Relaxed surfaces of Y2GaTc3 (P63/mmc)

Miller indices refer to the conventional cell with roughly a = 5.3 Å, c = 9.0 Å. A slab's termination, or an adsorbate's site, needn't be the most stable one. Unless it was free, the lattice is the bulk crystal's, which may come from another functional.

A (0001) slab with N added as an adsorbate (4 Ga, 1 N, 12 Tc and 8 Y atoms), relaxed in RPBE with the first 15 atoms held:
25
Lattice="5.3675 0 0 0 9.2968 0 0 0 24.4124" pbc="T T F"
Ga 0 0.005 6.479
Y 2.684 1.549 7.01
Y 0 6.201 7.069
Tc 0 1.597 8.648
Tc 1.334 3.884 8.707
Tc 4.033 3.884 8.707
Tc 2.684 6.215 8.723
Tc 1.352 8.489 8.666
Tc 4.016 8.489 8.666
Y 2.684 1.564 10.318
Y 0 6.179 10.36
Ga 0 0.009 10.953
Ga 2.684 4.639 10.96
Y 0 3.084 11.594
Y 2.684 7.767 11.553
Tc 1.399 0.767 13.204
Tc 4.015 0.752 13.195
Tc 0.062 7.876 13.16
Tc 2.658 2.993 13.268
Tc 3.961 5.297 13.259
Tc 1.271 5.372 13.321
N 5.145 6.481 14.469
Y 5.324 2.911 14.921
Y 3.016 7.533 14.896
Ga 2.625 4.438 15.469

A (0001) slab with N added as an adsorbate (4 Ga, 1 N, 12 Tc and 8 Y atoms), relaxed in RPBE with the first 15 atoms held:
25
Lattice="5.3675 0 0 0 9.2968 0 0 0 24.4124" pbc="T T F"
Ga 0 0.005 6.479
Y 2.684 1.549 7.01
Y 0 6.201 7.069
Tc 0 1.597 8.648
Tc 1.334 3.884 8.707
Tc 4.033 3.884 8.707
Tc 2.684 6.215 8.723
Tc 1.352 8.489 8.666
Tc 4.016 8.489 8.666
Y 2.684 1.564 10.318
Y 0 6.179 10.36
Ga 0 0.009 10.953
Ga 2.684 4.639 10.96
Y 0 3.084 11.594
Y 2.684 7.767 11.553
Tc 1.264 0.74 13.172
Tc 4.082 0.764 13.177
Tc 0.001 7.7 13.174
Tc 2.699 3.107 13.316
Tc 1.362 5.49 13.288
Tc 4.027 5.489 13.289
N 2.648 1.224 14.519
Y 0.041 3.148 14.896
Y 2.689 8.032 14.877
Ga 2.708 4.798 15.48

A (0001) slab with N added as an adsorbate (4 Ga, 1 N, 12 Tc and 8 Y atoms), relaxed in RPBE with the first 15 atoms held:
25
Lattice="5.3675 0 0 0 9.2968 0 0 0 24.4124" pbc="T T F"
Ga 0 0.005 6.479
Y 2.684 1.549 7.01
Y 0 6.201 7.069
Tc 0 1.597 8.648
Tc 1.334 3.884 8.707
Tc 4.033 3.884 8.707
Tc 2.684 6.215 8.723
Tc 1.352 8.489 8.666
Tc 4.016 8.489 8.666
Y 2.684 1.564 10.318
Y 0 6.179 10.36
Ga 0 0.009 10.953
Ga 2.684 4.639 10.96
Y 0 3.084 11.594
Y 2.684 7.767 11.553
Tc 3.862 0.865 13.086
Tc 1.347 0.685 13.212
Tc 0.148 7.707 13.214
Tc 2.7 3.126 13.264
Tc 1.34 5.448 13.288
Tc 4.082 5.368 13.279
N 5.026 0.148 14.544
Y 0.005 2.655 14.94
Y 3.198 7.901 14.898
Ga 2.752 4.623 15.474

A (0001) slab with O added as an adsorbate (4 Ga, 1 O, 12 Tc and 8 Y atoms), relaxed in RPBE with the first 15 atoms held:
25
Lattice="5.3675 0 0 0 9.2968 0 0 0 24.4124" pbc="T T F"
Ga 0 0.005 6.479
Y 2.684 1.549 7.01
Y 0 6.201 7.069
Tc 0 1.597 8.648
Tc 1.334 3.884 8.707
Tc 4.033 3.884 8.707
Tc 2.684 6.215 8.723
Tc 1.352 8.489 8.666
Tc 4.016 8.489 8.666
Y 2.684 1.564 10.318
Y 0 6.179 10.36
Ga 0 0.009 10.953
Ga 2.684 4.639 10.96
Y 0 3.084 11.594
Y 2.684 7.767 11.553
Tc 3.908 0.823 13.029
Tc 1.296 0.733 13.137
Tc 0.031 7.764 13.148
Tc 2.614 3.092 13.223
Tc 4.183 5.579 13.232
Tc 1.489 5.394 13.273
Y 3.062 8.197 15.145
Y 4.775 2.015 15.422
Ga 2.864 4.627 15.4
O 3.935 0.372 16.319

A (0001) slab with O added as an adsorbate (4 Ga, 1 O, 12 Tc and 8 Y atoms), relaxed in RPBE with the first 15 atoms held:
25
Lattice="5.3675 0 0 0 9.2968 0 0 0 24.4124" pbc="T T F"
Ga 0 0.005 6.479
Y 2.684 1.549 7.01
Y 0 6.201 7.069
Tc 0 1.597 8.648
Tc 1.334 3.884 8.707
Tc 4.033 3.884 8.707
Tc 2.684 6.215 8.723
Tc 1.352 8.489 8.666
Tc 4.016 8.489 8.666
Y 2.684 1.564 10.318
Y 0 6.179 10.36
Ga 0 0.009 10.953
Ga 2.684 4.639 10.96
Y 0 3.084 11.594
Y 2.684 7.767 11.553
Tc 0 7.712 13.15
Tc 1.26 0.76 13.181
Tc 4.108 0.76 13.181
Tc 2.684 3.122 13.338
Tc 1.353 5.506 13.266
Tc 4.015 5.506 13.266
O 2.684 1.202 14.606
Y 2.684 8.001 14.84
Y 0 3.265 14.902
Ga 2.684 4.833 15.467

A (0001) slab with O added as an adsorbate (4 Ga, 1 O, 12 Tc and 8 Y atoms), relaxed in RPBE with the first 15 atoms held:
25
Lattice="5.3675 0 0 0 9.2968 0 0 0 24.4124" pbc="T T F"
Ga 0 0.005 6.479
Y 2.684 1.549 7.01
Y 0 6.201 7.069
Tc 0 1.597 8.648
Tc 1.334 3.884 8.707
Tc 4.033 3.884 8.707
Tc 2.684 6.215 8.723
Tc 1.352 8.489 8.666
Tc 4.016 8.489 8.666
Y 2.684 1.564 10.318
Y 0 6.179 10.36
Ga 0 0.009 10.953
Ga 2.684 4.639 10.96
Y 0 3.084 11.594
Y 2.684 7.767 11.553
Tc 1.379 0.744 13.237
Tc 3.881 0.861 13.156
Tc 4.077 5.41 13.248
Tc 1.376 5.471 13.249
Tc 0.112 7.654 13.159
Tc 2.724 3.121 13.263
O 4.953 9.149 14.618
Y 0.069 3.117 14.897
Y 3.096 7.848 14.888
Ga 2.749 4.717 15.457

A (0001) slab (4 Ga, 12 Tc and 8 Y atoms), relaxed in RPBE with the first 15 atoms held:
24
Lattice="5.3675 0 0 0 9.2968 0 0 0 24.4124" pbc="T T F"
Ga 0 0.005 6.479
Y 2.684 1.549 7.01
Y 0 6.201 7.069
Tc 0 1.597 8.648
Tc 1.334 3.884 8.707
Tc 4.033 3.884 8.707
Tc 2.684 6.215 8.723
Tc 1.352 8.489 8.666
Tc 4.016 8.489 8.666
Y 2.684 1.564 10.318
Y 0 6.179 10.36
Ga 0 0.009 10.953
Ga 2.684 4.639 10.96
Y 0 3.084 11.594
Y 2.684 7.767 11.553
Tc 1.354 0.757 13.203
Tc 4.013 0.759 13.2
Tc 1.33 5.442 13.245
Tc 4.044 5.445 13.247
Tc 0 7.728 13.188
Tc 2.683 3.059 13.26
Y 2.684 7.74 14.838
Y 0.001 3.08 14.897
Ga 2.685 4.639 15.432
